Relaxed structures: Im-3m Na(100) on Fm-3m GeTe(100)

1 cell of Na(100) on 1 of GeTe(100), with [010] along [011]; the film is strained by +0.5% and +0.5% in the plane and −0.1% along its normal. The learned potential PET-MAD placed the film on the substrate, for up to three pairs of terminations. DFT then relaxed up to 6 Å on each side of the interface, with the rest of the substrate held and the rest of the film rigid, and the same atoms of each slab alone.

The interface (Ge8Na6Te8), relaxed in r2SCAN+rVV10:
22
Lattice="4.2036 0 0 0 4.2036 0 0 0 48" pbc="T T F"
Te 0.001 4.084 7.255
Ge 2.103 2.269 7.427
Ge 4.2 0.091 10.09
Te 2.103 2.001 10.209
Te 0 0 13.232
Ge 2.102 2.102 13.232
Ge 0 0 16.204
Te 2.102 2.102 16.204
Te 0 0 19.176
Ge 2.102 2.102 19.176
Ge 0 0 22.149
Te 2.102 2.102 22.149
Ge 2.104 1.967 25.113
Te 0.006 0.017 25.177
Te 2.109 2.154 28.045
Ge 0.002 4.033 28.005
Na 0.015 1.774 30.41
Na 2.125 3.829 32.44
Na 0.029 1.687 34.572
Na 2.136 3.769 36.888
Na 0.022 1.653 38.966
Na 2.124 3.759 41.052

The strained slab of Im-3m Na(100) alone (Na6), relaxed in r2SCAN+rVV10:
6
Lattice="4.2036 0 0 0 4.2036 0 0 0 24" pbc="T T F"
Na 0.042 1.644 6.563
Na 2.144 3.744 8.691
Na 0.044 1.638 10.852
Na 2.149 3.737 13.041
Na 0.036 1.62 15.119
Na 2.137 3.726 17.205
